Relaxed structures from a DFT study of S substituting for Co at the Σ9 (221)[1-10] symmetric tilt grain boundary in fluorite CoSi2

They can include metastable forms and reference structures, such as a clean host or a free molecule. Learned potentials proposed many of the starting structures, and made any amorphous part.

A periodic cell (Co83SSi168), relaxed in r2SCAN with the first 42 atoms held:
252
Lattice="11.276 0 0 0 11.276 0 0 0 24.9794" pbc="T T T"
Si 0.94 6.16 0.242
Si 4.698 6.16 0.242
Si 8.457 6.16 0.242
Co 2.819 4.987 0.597
Co 6.578 4.987 0.597
Co 10.336 4.987 0.597
Si 0.94 3.656 0.816
Si 4.698 3.656 0.816
Si 8.457 3.656 0.816
Si 2.819 9.243 1.074
Si 6.578 9.243 1.074
Si 10.336 9.243 1.074
Co 0.94 8.095 1.354
Co 4.698 8.095 1.354
Co 8.457 8.095 1.354
Si 2.819 6.859 1.876
Si 6.578 6.859 1.876
Si 10.336 6.859 1.876
Si 0.94 1.265 1.994
Si 4.698 1.265 1.994
Si 8.457 1.265 1.994
Si 0.94 6.903 22.986
Si 4.698 6.903 22.986
Si 8.457 6.903 22.986
Si 2.819 1.221 23.104
Si 6.578 1.221 23.104
Si 10.336 1.221 23.104
Co 0.94 2.457 23.626
Co 4.698 2.457 23.626
Co 8.457 2.457 23.626
Si 2.819 3.605 23.905
Si 6.578 3.605 23.905
Si 10.336 3.605 23.905
Si 0.94 9.294 24.164
Si 4.698 9.294 24.164
Si 8.457 9.294 24.164
Co 2.819 10.625 24.382
Co 6.578 10.625 24.382
Co 10.336 10.625 24.382
Si 0.94 0.522 24.738
Si 4.698 0.522 24.738
Si 8.457 0.522 24.738
Co 2.82 0.004 2.084
Co 6.58 0.005 2.101
Co 10.336 0.005 2.102
Si 2.82 4.388 2.748
Si 6.582 4.389 2.747
Si 10.335 4.389 2.747
Si 0.938 9.983 2.706
Si 4.703 9.983 2.706
Si 8.458 9.982 2.71
Co 0.937 3.14 3.101
Co 4.704 3.14 3.102
Co 8.459 3.139 3.107
Si 2.821 1.874 3.54
Si 6.585 1.873 3.564
Si 10.334 1.873 3.563
Si 0.94 7.499 3.607
Si 4.701 7.499 3.608
Si 8.458 7.501 3.614
Co 2.821 6.274 4.071
Co 6.579 6.27 4.073
Co 10.339 6.27 4.073
Si 2.822 10.646 4.373
Si 6.588 10.661 4.398
Si 10.332 10.662 4.399
Si 0.94 5.01 4.494
Si 4.703 5.01 4.493
Si 8.459 5.009 4.495
Co 0.938 9.411 4.872
Co 4.706 9.411 4.872
Co 8.461 9.417 4.881
Si 0.919 2.516 5.32
Si 4.727 2.515 5.319
Si 8.461 2.534 5.345
Si 2.823 8.167 5.381
Si 6.586 8.158 5.383
Si 10.335 8.157 5.385
Co 2.824 1.243 5.716
Co 6.588 1.264 5.762
Co 10.336 1.264 5.762
Si 8.464 0 6.223
Si 0.91 11.272 6.184
Si 4.74 11.272 6.182
Si 2.823 5.679 6.256
Si 6.58 5.65 6.266
Si 10.343 5.651 6.267
Co 0.961 4.372 6.728
Co 4.688 4.372 6.726
Co 8.463 4.392 6.72
Si 2.824 3.149 6.9
Si 6.604 3.121 7.107
Si 10.322 3.121 7.107
Si 0.942 8.783 7.093
Si 4.707 8.783 7.093
Si 8.463 8.784 7.104
Co 2.825 7.521 7.609
Co 6.58 7.529 7.604
Co 10.347 7.53 7.606
Si 2.827 0.402 7.772
Si 6.607 0.643 7.975
Si 10.322 0.643 7.975
Si 0.946 6.296 8.047
Si 4.705 6.296 8.045
Si 8.464 6.28 8.064
Co 0.961 10.672 8.427
Co 4.694 10.671 8.425
Co 8.465 10.663 8.436
Si 8.464 3.791 8.914
Si 0.797 3.893 8.876
Si 4.853 3.892 8.874
Si 2.827 9.386 8.917
Si 6.588 9.425 8.893
Si 10.343 9.425 8.894
S 2.826 2.398 9.122
Co 6.56 2.539 9.384
Co 10.369 2.538 9.385
Si 0.811 1.189 9.757
Si 4.843 1.188 9.755
Si 8.464 1.279 9.761
Si 2.826 6.927 9.78
Si 6.57 6.948 9.78
Si 10.358 6.948 9.781
Co 0.983 5.591 10.324
Co 4.668 5.592 10.32
Co 8.463 5.691 10.345
Si 6.633 4.423 10.538
Si 10.292 4.422 10.539
Si 2.826 4.312 10.65
Si 8.466 10.064 10.64
Si 0.966 10.069 10.653
Si 4.69 10.069 10.652
Co 2.828 8.821 11.18
Co 6.565 8.837 11.163
Co 10.367 8.837 11.164
Si 0.948 7.636 11.429
Si 4.708 7.636 11.427
Si 8.466 7.687 11.437
Si 6.611 2.026 11.721
Si 10.319 2.025 11.721
Co 8.464 0.659 11.912
Co 1.014 0.764 11.877
Co 4.639 0.765 11.875
Si 2.827 2.229 11.974
Si 2.827 10.786 12.27
Si 6.525 10.803 12.254
Si 10.405 10.803 12.254
Si 6.596 5.077 12.783
Si 10.346 5.077 12.784
Si 2.832 5.075 12.928
Co 0.953 6.24 13.101
Co 4.71 6.239 13.1
Co 8.47 6.267 13.094
Si 2.83 7.589 13.32
Si 6.585 7.59 13.309
Si 10.351 7.591 13.31
Si 8.469 2.009 13.614
Si 0.968 2.039 13.657
Si 4.693 2.04 13.655
Co 6.589 3.158 13.902
Co 10.348 3.158 13.903
Co 2.83 3.193 14.107
Si 8.468 4.4 14.396
Si 0.925 4.405 14.455
Si 4.736 4.405 14.454
Si 2.831 9.966 14.475
Si 6.595 9.986 14.467
Si 10.343 9.986 14.467
Co 0.956 11.243 14.569
Co 4.705 11.243 14.569
Co 8.468 11.248 14.626
Si 6.588 1.258 15.233
Si 10.347 1.257 15.233
Si 8.47 6.878 15.244
Si 2.83 1.233 15.275
Si 0.948 6.875 15.258
Si 4.714 6.874 15.257
Co 2.83 8.117 15.613
Co 6.589 8.123 15.599
Co 10.347 8.124 15.6
Si 0.947 9.389 16.066
Si 4.712 9.388 16.066
Si 8.467 9.386 16.075
Si 6.593 3.77 16.156
Si 10.342 3.77 16.156
Si 2.829 3.803 16.269
Co 0.932 5.019 16.633
Co 4.726 5.019 16.633
Co 8.467 5.006 16.584
Si 0.945 0.591 16.918
Si 4.712 0.591 16.918
Si 8.466 0.597 16.922
Si 2.828 6.273 17.02
Si 6.6 6.276 17.015
Si 10.332 6.277 17.015
Co 2.827 1.827 17.429
Co 6.584 1.843 17.393
Co 10.346 1.843 17.393
Si 6.588 8.741 17.848
Si 10.341 8.741 17.849
Si 0.942 3.103 17.91
Si 4.71 3.103 17.91
Si 8.464 3.109 17.895
Si 2.827 8.739 17.854
Co 0.945 10.001 18.257
Co 4.706 10.001 18.256
Co 8.463 10.004 18.262
Si 2.825 11.236 18.738
Si 6.584 11.252 18.726
Si 10.341 11.252 18.726
Si 8.463 5.64 18.777
Si 0.942 5.653 18.81
Si 4.709 5.652 18.81
Co 2.824 6.896 19.239
Co 6.589 6.898 19.234
Co 10.336 6.899 19.234
Si 2.824 2.512 19.63
Si 6.584 2.507 19.607
Si 10.339 2.507 19.607
Si 0.941 8.159 19.635
Si 4.705 8.159 19.635
Si 8.461 8.161 19.638
Co 0.941 3.77 20.114
Co 4.705 3.77 20.114
Co 8.461 3.768 20.104
Si 0.941 10.634 20.482
Si 4.702 10.634 20.482
Si 8.46 10.636 20.484
Si 2.822 5.019 20.585
Si 6.584 5.021 20.581
Si 10.336 5.021 20.581
Co 2.821 0.617 20.917
Co 6.579 0.621 20.912
Co 10.338 0.621 20.912
Si 0.94 1.851 21.373
Si 4.7 1.851 21.373
Si 8.458 1.853 21.37
Si 2.821 7.514 21.418
Si 6.581 7.512 21.416
Si 10.337 7.512 21.416
Co 0.94 8.774 21.876
Co 4.7 8.773 21.876
Co 8.458 8.775 21.877
Si 2.819 10.015 22.239
Si 6.578 10.018 22.238
Si 10.336 10.017 22.238
Si 0.939 4.346 22.275
Si 4.702 4.346 22.275
Si 8.459 4.344 22.27
Co 2.82 5.642 22.879
Co 6.579 5.642 22.881
Co 10.336 5.643 22.881

A periodic cell (Co83SSi168), relaxed in r2SCAN with the first 42 atoms held:
252
Lattice="11.276 0 0 0 11.276 0 0 0 24.9794" pbc="T T T"
Si 0.94 6.16 0.242
Si 4.698 6.16 0.242
Si 8.457 6.16 0.242
Co 2.819 4.987 0.597
Co 6.578 4.987 0.597
Co 10.336 4.987 0.597
Si 0.94 3.656 0.816
Si 4.698 3.656 0.816
Si 8.457 3.656 0.816
Si 2.819 9.243 1.074
Si 6.578 9.243 1.074
Si 10.336 9.243 1.074
Co 0.94 8.095 1.354
Co 4.698 8.095 1.354
Co 8.457 8.095 1.354
Si 2.819 6.859 1.876
Si 6.578 6.859 1.876
Si 10.336 6.859 1.876
Si 0.94 1.265 1.994
Si 4.698 1.265 1.994
Si 8.457 1.265 1.994
Si 0.94 6.903 22.986
Si 4.698 6.903 22.986
Si 8.457 6.903 22.986
Si 2.819 1.221 23.104
Si 6.578 1.221 23.104
Si 10.336 1.221 23.104
Co 0.94 2.457 23.626
Co 4.698 2.457 23.626
Co 8.457 2.457 23.626
Si 2.819 3.605 23.905
Si 6.578 3.605 23.905
Si 10.336 3.605 23.905
Si 0.94 9.294 24.164
Si 4.698 9.294 24.164
Si 8.457 9.294 24.164
Co 2.819 10.625 24.382
Co 6.578 10.625 24.382
Co 10.336 10.625 24.382
Si 0.94 0.522 24.738
Si 4.698 0.522 24.738
Si 8.457 0.522 24.738
Co 2.82 0.006 2.1
Co 6.579 0.006 2.092
Co 10.338 0.005 2.101
Si 2.819 4.385 2.748
Si 6.578 4.383 2.747
Si 10.338 4.386 2.748
Si 0.941 9.986 2.714
Si 4.699 9.987 2.705
Si 8.459 9.987 2.705
Co 0.941 3.14 3.104
Co 4.698 3.138 3.105
Co 8.46 3.138 3.105
Si 2.819 1.875 3.576
Si 6.579 1.878 3.563
Si 10.34 1.875 3.576
Si 0.941 7.508 3.616
Si 4.699 7.5 3.61
Si 8.459 7.5 3.611
Co 2.819 6.27 4.069
Co 6.58 6.265 4.07
Co 10.341 6.27 4.069
Si 2.823 10.675 4.406
Si 6.582 10.671 4.396
Si 10.34 10.675 4.407
Si 0.942 5.004 4.504
Si 4.699 5.004 4.498
Si 8.462 5.005 4.499
Co 0.945 9.43 4.886
Co 4.705 9.422 4.868
Co 8.46 9.422 4.869
Si 0.946 2.535 5.344
Si 4.701 2.531 5.347
Si 8.465 2.531 5.347
Si 2.826 8.163 5.368
Si 6.583 8.159 5.362
Si 10.341 8.163 5.368
Co 6.584 1.268 5.748
Co 2.823 1.269 5.77
Co 10.345 1.269 5.771
Si 0.947 0.01 6.228
Si 4.709 0.012 6.198
Si 8.461 0.012 6.198
Si 2.821 5.639 6.26
Si 6.584 5.629 6.264
Si 10.347 5.64 6.26
Co 0.947 4.377 6.732
Co 4.695 4.374 6.723
Co 8.475 4.375 6.724
Si 6.586 3.122 7.115
Si 0.948 8.788 7.094
Si 4.71 8.772 7.074
Si 8.461 8.773 7.074
Si 2.825 3.117 7.153
Si 10.346 3.118 7.154
Co 2.829 7.523 7.577
Co 6.587 7.518 7.573
Co 10.343 7.524 7.578
Si 6.587 0.649 7.964
Si 2.847 0.651 7.975
Si 10.329 0.652 7.976
Si 0.949 6.28 8.043
Si 4.71 6.27 8.041
Si 8.464 6.27 8.042
Co 4.709 10.662 8.397
Co 8.468 10.663 8.397
Co 0.95 10.681 8.465
Si 2.857 9.42 8.837
Si 6.589 9.418 8.842
Si 10.321 9.42 8.837
Si 0.95 3.8 8.913
Si 4.702 3.768 8.907
Si 8.474 3.769 8.909
Co 6.589 2.516 9.363
Co 2.799 2.484 9.471
Co 10.379 2.485 9.473
Si 0.951 1.29 9.637
Si 4.732 1.261 9.706
Si 8.446 1.262 9.706
Si 2.836 6.953 9.746
Si 6.588 6.95 9.743
Si 10.34 6.953 9.747
Co 0.95 5.669 10.321
Co 4.715 5.668 10.319
Co 8.46 5.669 10.321
Si 6.588 4.408 10.473
Si 2.834 4.455 10.454
Si 10.343 4.455 10.455
Si 0.952 9.912 10.52
Si 4.746 10.06 10.566
Si 8.434 10.06 10.567
Co 2.824 8.849 11.108
Co 6.59 8.832 11.118
Co 10.356 8.85 11.107
Si 0.951 7.647 11.417
Si 4.71 7.67 11.401
Si 8.469 7.67 11.402
Si 6.59 2.031 11.682
Si 3.02 2.167 11.716
Si 10.161 2.168 11.718
Co 4.713 0.692 11.868
Co 8.469 0.693 11.868
Si 6.591 10.773 12.238
S 0.955 0.295 12.361
Si 3.134 10.59 12.377
Si 10.049 10.591 12.377
Si 2.829 5.077 12.719
Si 6.592 5.08 12.735
Si 10.353 5.077 12.72
Co 0.953 6.277 13.089
Co 4.702 6.27 13.07
Co 8.481 6.271 13.071
Si 2.83 7.598 13.311
Si 6.591 7.59 13.28
Si 10.351 7.598 13.311
Si 4.75 2.019 13.601
Si 8.43 2.019 13.602
Si 0.951 2.056 13.674
Co 2.816 3.127 13.818
Co 10.364 3.128 13.821
Co 6.59 3.183 13.906
Si 0.952 4.436 14.379
Si 4.694 4.404 14.368
Si 8.484 4.404 14.369
Si 6.589 9.957 14.451
Si 2.821 9.996 14.591
Si 10.357 9.995 14.59
Co 4.719 11.237 14.554
Co 8.457 11.238 14.555
Co 0.95 11.269 14.707
Si 2.857 1.27 15.229
Si 6.588 1.255 15.217
Si 10.32 1.27 15.23
Si 4.709 6.859 15.233
Si 8.471 6.859 15.234
Si 0.953 6.863 15.256
Co 2.832 8.101 15.618
Co 6.589 8.102 15.587
Co 10.347 8.101 15.618
Si 2.831 3.756 16.108
Si 6.589 3.766 16.134
Si 10.347 3.757 16.11
Si 0.95 9.35 16.12
Si 4.723 9.37 16.069
Si 8.453 9.37 16.069
Co 0.95 4.981 16.573
Co 4.702 4.987 16.566
Co 8.474 4.987 16.568
Si 4.713 0.586 16.911
Si 8.461 0.586 16.911
Si 0.949 0.607 16.966
Si 2.826 6.248 17.009
Si 6.586 6.25 16.995
Si 10.347 6.247 17.009
Co 2.84 1.847 17.385
Co 6.586 1.834 17.376
Co 10.332 1.846 17.385
Si 6.586 8.724 17.842
Si 0.946 3.102 17.889
Si 4.712 3.108 17.888
Si 8.458 3.107 17.888
Si 2.829 8.726 17.865
Si 10.341 8.726 17.865
Co 4.707 9.994 18.249
Co 8.461 9.995 18.249
Co 0.946 9.995 18.277
Si 6.583 11.248 18.725
Si 2.829 11.251 18.725
Si 10.338 11.251 18.725
Si 0.946 5.626 18.764
Si 4.704 5.629 18.76
Si 8.465 5.629 18.761
Co 2.824 6.879 19.229
Co 6.584 6.881 19.217
Co 10.344 6.879 19.229
Si 2.827 2.504 19.598
Si 6.583 2.5 19.594
Si 10.338 2.504 19.598
Si 0.945 8.144 19.642
Si 4.705 8.146 19.631
Si 8.46 8.147 19.631
Co 0.944 3.758 20.101
Co 4.706 3.763 20.099
Co 8.458 3.764 20.099
Si 0.942 10.633 20.49
Si 4.702 10.63 20.475
Si 8.458 10.63 20.475
Si 2.823 5.008 20.575
Si 6.581 5.015 20.573
Si 10.339 5.009 20.575
Co 2.824 0.62 20.911
Co 6.58 0.619 20.91
Co 10.335 0.621 20.911
Si 0.941 1.849 21.371
Si 4.701 1.852 21.369
Si 8.457 1.852 21.369
Si 2.821 7.504 21.41
Si 6.58 7.503 21.404
Si 10.339 7.504 21.41
Co 0.941 8.771 21.878
Co 4.7 8.771 21.87
Co 8.458 8.771 21.87
Si 2.821 10.015 22.236
Si 6.578 10.014 22.236
Si 10.336 10.015 22.236
Si 0.942 4.343 22.265
Si 4.701 4.343 22.265
Si 8.458 4.343 22.265
Co 2.821 5.638 22.875
Co 6.578 5.639 22.876
Co 10.337 5.638 22.875

A periodic cell (Co83SSi168), relaxed in r2SCAN with the first 42 atoms held:
252
Lattice="11.276 0 0 0 11.276 0 0 0 24.9794" pbc="T T T"
Si 0.94 6.16 0.242
Si 4.698 6.16 0.242
Si 8.457 6.16 0.242
Co 2.819 4.987 0.597
Co 6.578 4.987 0.597
Co 10.336 4.987 0.597
Si 0.94 3.656 0.816
Si 4.698 3.656 0.816
Si 8.457 3.656 0.816
Si 2.819 9.243 1.074
Si 6.578 9.243 1.074
Si 10.336 9.243 1.074
Co 0.94 8.095 1.354
Co 4.698 8.095 1.354
Co 8.457 8.095 1.354
Si 2.819 6.859 1.876
Si 6.578 6.859 1.876
Si 10.336 6.859 1.876
Si 0.94 1.265 1.994
Si 4.698 1.265 1.994
Si 8.457 1.265 1.994
Si 0.94 6.903 22.986
Si 4.698 6.903 22.986
Si 8.457 6.903 22.986
Si 2.819 1.221 23.104
Si 6.578 1.221 23.104
Si 10.336 1.221 23.104
Co 0.94 2.457 23.626
Co 4.698 2.457 23.626
Co 8.457 2.457 23.626
Si 2.819 3.605 23.905
Si 6.578 3.605 23.905
Si 10.336 3.605 23.905
Si 0.94 9.294 24.164
Si 4.698 9.294 24.164
Si 8.457 9.294 24.164
Co 2.819 10.625 24.382
Co 6.578 10.625 24.382
Co 10.336 10.625 24.382
Si 0.94 0.522 24.738
Si 4.698 0.522 24.738
Si 8.457 0.522 24.738
Co 2.821 0.006 2.099
Co 6.579 0.003 2.107
Co 10.337 0.006 2.099
Si 2.821 4.389 2.746
Si 6.579 4.389 2.747
Si 10.336 4.39 2.746
Si 0.941 9.988 2.711
Si 4.699 9.987 2.715
Si 8.459 9.987 2.716
Co 0.941 3.139 3.108
Co 4.7 3.139 3.108
Co 8.457 3.139 3.109
Si 2.822 1.874 3.571
Si 6.579 1.874 3.572
Si 10.336 1.874 3.571
Si 0.942 7.508 3.6
Si 4.701 7.511 3.611
Si 8.457 7.511 3.611
Co 2.824 6.277 4.067
Co 6.579 6.278 4.071
Co 10.335 6.278 4.068
Si 2.82 10.674 4.406
Si 6.58 10.669 4.415
Si 10.341 10.674 4.406
Si 0.941 5.011 4.474
Si 4.705 5.01 4.488
Si 8.455 5.011 4.488
Co 0.943 9.421 4.874
Co 4.698 9.423 4.885
Co 8.464 9.424 4.886
Si 0.943 2.527 5.339
Si 4.708 2.532 5.347
Si 8.454 2.533 5.348
Si 2.825 8.169 5.378
Si 6.582 8.17 5.377
Si 10.338 8.17 5.378
Co 2.826 1.268 5.765
Co 6.582 1.269 5.767
Co 10.338 1.269 5.766
Si 0.945 0.017 6.216
Si 4.707 0.016 6.225
Si 8.459 0.017 6.226
Si 2.847 5.646 6.237
Si 10.318 5.647 6.238
Si 6.582 5.658 6.262
Co 0.945 4.391 6.708
Co 4.708 4.393 6.719
Co 8.458 4.394 6.719
Si 2.854 3.123 7.104
Si 6.585 3.126 7.132
Si 10.315 3.123 7.105
Si 0.946 8.828 7.079
Si 4.7 8.797 7.101
Si 8.468 8.798 7.103
Co 2.804 7.518 7.614
Co 6.585 7.546 7.593
Co 10.366 7.519 7.614
Si 0.947 6.321 7.845
Si 2.83 0.674 8
Si 6.587 0.662 7.999
Si 10.343 0.674 8.001
Si 4.73 6.281 8.025
Si 8.442 6.282 8.025
Co 0.95 10.676 8.425
Co 4.702 10.682 8.43
Co 8.473 10.683 8.431
Si 0.949 3.614 8.75
Si 4.728 3.79 8.904
Si 8.445 3.79 8.904
Si 6.588 9.447 8.886
Si 2.831 9.462 8.872
Si 10.345 9.462 8.872
Co 6.587 2.533 9.393
Co 2.799 2.581 9.41
Co 10.375 2.581 9.411
Si 2.955 7.037 9.747
Si 10.219 7.037 9.748
Si 0.949 1.256 9.765
Si 4.696 1.292 9.751
Si 8.476 1.293 9.752
Si 6.587 6.971 9.772
Co 4.685 5.71 10.302
Co 8.488 5.71 10.301
Si 6.586 4.45 10.502
Si 2.933 4.383 10.578
Si 10.239 4.382 10.582
Si 0.951 10.105 10.609
Si 4.706 10.068 10.628
Si 8.472 10.068 10.629
S 0.95 5.598 10.842
Co 2.819 8.805 11.138
Co 10.358 8.805 11.138
Co 6.589 8.855 11.162
Si 4.737 7.686 11.464
Si 8.439 7.685 11.464
Si 0.951 7.864 11.617
Si 2.82 1.973 11.707
Si 6.588 2.011 11.693
Si 10.356 1.972 11.708
Co 0.95 0.665 11.91
Co 4.704 0.668 11.895
Co 8.472 0.667 11.896
Si 2.836 10.754 12.264
Si 6.587 10.785 12.272
Si 10.34 10.754 12.264
Si 2.913 5.025 12.838
Si 6.589 5.045 12.765
Si 10.265 5.024 12.84
Co 0.951 6.205 13.011
Co 4.735 6.261 13.119
Co 8.442 6.261 13.119
Si 2.853 7.555 13.318
Si 6.588 7.596 13.313
Si 10.323 7.555 13.318
Si 0.95 2.001 13.62
Si 4.714 1.998 13.606
Si 8.463 1.997 13.606
Co 2.837 3.124 13.939
Co 6.588 3.134 13.908
Co 10.339 3.124 13.941
Si 0.95 4.369 14.39
Si 4.731 4.375 14.411
Si 8.445 4.375 14.412
Si 2.829 9.97 14.484
Si 6.588 9.961 14.482
Si 10.348 9.97 14.484
Co 0.95 11.226 14.607
Co 4.714 11.222 14.589
Co 8.462 11.221 14.589
Si 2.832 1.23 15.242
Si 6.587 1.241 15.233
Si 10.343 1.23 15.242
Si 0.95 6.839 15.223
Si 4.718 6.857 15.272
Si 8.459 6.857 15.272
Co 2.821 8.092 15.587
Co 6.587 8.106 15.615
Co 10.353 8.092 15.587
Si 0.948 9.362 16.072
Si 4.702 9.366 16.071
Si 8.47 9.366 16.071
Si 2.832 3.749 16.157
Si 6.587 3.746 16.153
Si 10.342 3.749 16.158
Co 0.948 4.984 16.572
Co 4.707 4.985 16.594
Co 8.466 4.985 16.594
Si 0.948 0.579 16.918
Si 4.708 0.577 16.913
Si 8.465 0.577 16.913
Si 2.824 6.245 17.006
Si 6.586 6.247 17.019
Si 10.347 6.245 17.006
Co 2.829 1.824 17.401
Co 6.585 1.823 17.395
Co 10.342 1.824 17.402
Si 2.824 8.72 17.842
Si 10.346 8.72 17.842
Si 0.947 3.093 17.893
Si 4.706 3.089 17.898
Si 8.463 3.089 17.898
Si 6.585 8.725 17.854
Co 0.945 9.984 18.257
Co 4.7 9.985 18.256
Co 8.466 9.985 18.256
Si 2.822 11.235 18.729
Si 6.582 11.233 18.727
Si 10.343 11.235 18.729
Si 0.946 5.625 18.764
Si 4.705 5.628 18.779
Si 8.462 5.628 18.779
Co 2.824 6.878 19.224
Co 6.582 6.881 19.232
Co 10.342 6.879 19.224
Si 2.823 2.499 19.607
Si 6.582 2.497 19.604
Si 10.34 2.5 19.607
Si 0.944 8.143 19.634
Si 4.7 8.144 19.635
Si 8.462 8.144 19.635
Co 0.944 3.761 20.102
Co 4.704 3.759 20.106
Co 8.459 3.759 20.105
Si 0.942 10.626 20.478
Si 4.7 10.627 20.478
Si 8.461 10.627 20.478
Si 2.821 5.011 20.576
Si 6.58 5.011 20.581
Si 10.339 5.011 20.576
Co 2.82 0.614 20.913
Co 6.58 0.613 20.913
Co 10.339 0.614 20.914
Si 0.941 1.847 21.369
Si 4.699 1.845 21.371
Si 8.458 1.845 21.37
Si 2.821 7.503 21.407
Si 6.58 7.505 21.412
Si 10.339 7.503 21.407
Co 0.941 8.769 21.872
Co 4.699 8.77 21.873
Co 8.459 8.77 21.873
Si 2.818 10.011 22.238
Si 6.578 10.01 22.239
Si 10.337 10.011 22.238
Si 0.941 4.343 22.267
Si 4.699 4.342 22.269
Si 8.458 4.342 22.268
Co 2.819 5.64 22.877
Co 6.578 5.641 22.883
Co 10.337 5.64 22.877
